Relaxed point defects in AgZn2AlTe4 (I-4)

Each is one defect in a periodic cell, named by the atoms that it adds and removes. Nearby atoms may have rearranged, and its site needn't be the most stable one. Unless it was free, the lattice is the bulk crystal's, which may come from another functional.

One interstitial H atom (Ag6Al6HTe24Zn12, charge +1), relaxed in HSE06:
49
Lattice="3.0915 -9.2745 -6.1982 3.0915 9.2745 -6.1982 9.2745 -3.0915 6.1982" pbc="T T T"
Zn 6.244 -3.069 -9.268
Te 7.736 -4.698 -7.766
Te 4.71 -1.478 -7.781
Te 10.882 -1.466 -7.793
Te 7.725 1.478 -7.785
Te 4.709 4.697 -7.795
Zn 6.19 -6.175 -6.203
Ag 3.133 -3.082 -6.198
Ag 9.32 -3.072 -6.204
Zn 6.212 0.009 -6.205
Ag 3.137 3.103 -6.205
Te 7.667 -7.635 -4.559
Te 4.739 -4.659 -4.608
Te 10.913 -4.643 -4.586
Te 7.689 -1.514 -4.611
Te 13.879 -1.509 -4.604
Te 4.726 1.505 -4.607
Te 10.93 1.519 -4.623
Te 7.704 4.7 -4.627
Te 4.738 7.708 -4.607
Zn 9.429 -0.129 -3.182
Al 6.132 3.184 -3.192
Al 6.203 -9.267 -3.089
Zn 3.138 -6.187 -3.103
Zn 9.347 -6.174 -3.052
Al 6.235 -3.11 -3.106
Al 12.428 -3.091 -3.091
Zn 3.083 0.02 -3.102
Zn 9.306 6.183 -3.059
Te 7.981 1.796 -1.762
Te 10.832 -7.798 -1.571
Te 7.791 -4.572 -1.584
Te 4.617 -1.627 -1.643
Te 10.852 -1.638 -1.562
Te 1.6 1.61 -1.573
Te 10.822 4.543 -1.587
H 6.895 0.799 -0.944
Zn 9.308 -9.284 -0.001
Ag 6.208 -6.187 -0.009
Zn 3.099 -3.077 -0.013
Zn 9.309 -3.121 -0.005
Ag 0.016 -0.005 0.005
Zn 9.405 3.157 0.158
Ag 5.886 -0.348 0.372
Te 10.786 -4.615 1.595
Te 7.889 -1.623 1.642
Te 10.828 1.557 1.636
Al 9.323 -6.198 3.102
Al 9.316 0.013 3.136

One interstitial H atom (Ag6Al6HTe24Zn12, atomic moments summing to 0.7 μB), relaxed in HSE06:
49
Lattice="3.0915 -9.2745 -6.1982 3.0915 9.2745 -6.1982 9.2745 -3.0915 6.1982" pbc="T T T"
Al 9.278 -0.011 -9.296
Zn 6.186 3.071 -9.293
Zn 6.255 -3.079 -9.249
Te 4.685 -1.473 -7.766
Te 10.854 -1.483 -7.783
Te 7.712 1.466 -7.78
Te 4.682 4.714 -7.804
Te 7.727 -4.721 -7.748
Zn 6.122 -6.288 -6.304
Ag 9.308 -3.108 -6.163
Zn 6.197 -0.004 -6.178
Zn 12.357 -0.036 -6.155
Ag 3.144 3.062 -6.206
Zn 6.186 6.184 -6.186
Ag 3.154 -3.04 -6.1
Te 7.655 -7.713 -4.603
Te 4.732 -4.719 -4.607
Te 10.925 -4.684 -4.584
Te 13.873 -1.551 -4.605
Te 7.672 -1.526 -4.589
Te 4.712 1.488 -4.583
Te 10.87 1.493 -4.589
Te 7.644 4.64 -4.609
Te 4.705 7.716 -4.618
Zn 9.349 -6.258 -3.1
Al 6.187 -3.114 -3.109
Al 12.384 -3.1 -3.087
Zn 9.245 0.01 -3.059
Al 6.173 3.079 -3.088
Al 12.343 3.078 -3.093
Zn 9.227 6.123 -3.069
Zn 3.009 0.108 -3.013
Te 1.435 1.771 -1.753
Te 7.759 -4.609 -1.632
Te 4.599 -1.628 -1.61
Te 10.808 -1.608 -1.588
Te 7.755 1.637 -1.562
Te 10.817 4.593 -1.587
Te 10.784 -7.741 -1.427
Zn 9.283 -3.14 -0.086
Ag 0.108 0.074 -0.082
Ag 6.196 -6.187 0.002
Ag 6.17 -0.04 -0.004
Zn 9.341 3.092 0.026
Te 10.731 -4.565 1.633
Te 7.757 -1.727 1.57
H 7.781 1.371 1.618
Te 10.888 1.638 1.569
Al 8.756 0.517 2.606

One interstitial H atom (Ag6Al6HTe24Zn12, charge -1), relaxed in HSE06:
49
Lattice="3.0915 -9.2745 -6.1982 3.0915 9.2745 -6.1982 9.2745 -3.0915 6.1982" pbc="T T T"
Zn 6.212 -3.05 -9.298
Te 7.703 -4.681 -7.783
Te 4.675 -1.456 -7.775
Te 10.827 -1.463 -7.794
Te 7.699 1.502 -7.789
Te 4.641 4.731 -7.819
Zn 6.1 -6.194 -6.288
Ag 9.239 -3.053 -6.169
Zn 6.186 0.028 -6.183
Ag 3.155 -2.985 -6.077
Zn 12.301 -0.028 -6.123
Te 7.595 -7.734 -4.679
Te 4.72 -4.674 -4.6
Te 10.908 -4.633 -4.628
Te 7.623 -1.489 -4.569
Te 13.824 -1.533 -4.577
Te 4.684 1.526 -4.603
Te 10.817 1.543 -4.603
Te 7.619 4.672 -4.635
Te 4.672 7.757 -4.643
Zn 9.838 -6.833 -3.577
Al 6.168 -9.261 -3.108
Zn 3.082 -6.165 -3.111
Al 12.344 -3.087 -3.061
Zn 9.227 0.039 -3.058
Zn 2.938 0.122 -3.073
Al 6.162 3.105 -3.103
Zn 9.226 6.184 -3.136
Al 6.165 -3.1 -3.04
Te 1.419 1.817 -1.76
Te 7.802 -4.597 -1.739
Te 4.484 -1.594 -1.686
Te 10.754 -1.604 -1.577
Te 7.732 1.669 -1.555
Te 10.804 4.629 -1.637
Te 10.808 -7.777 -1.327
Ag 6.218 -6.081 -0.077
Zn 9.141 -3.127 -0.075
Ag 6.096 -0.063 -0.116
Zn 3.063 -3.059 -0.014
Ag 12.372 0.001 -0.028
Zn 9.342 3.168 -0.013
Te 7.692 -1.617 1.523
Te 10.684 -4.543 1.574
Te 10.831 1.664 1.556
H 7.864 1.364 1.822
Al 8.9 0.36 2.821
Al 9.251 -6.161 3.064
Ag 9.313 -2.967 6.101
